Relaxed crystal structures

Ti6GeN (R-3m), relaxed in r2SCAN:
{"group": "R-3m", "cell": {"a": 7.839, "c": 6.857}, "sites": [["Ti", "18h", 0.1299, 0.8701, 0.651], ["Ge", "3a", 0, 0, 0], ["N", "3b", 0, 0, 0.5]]}
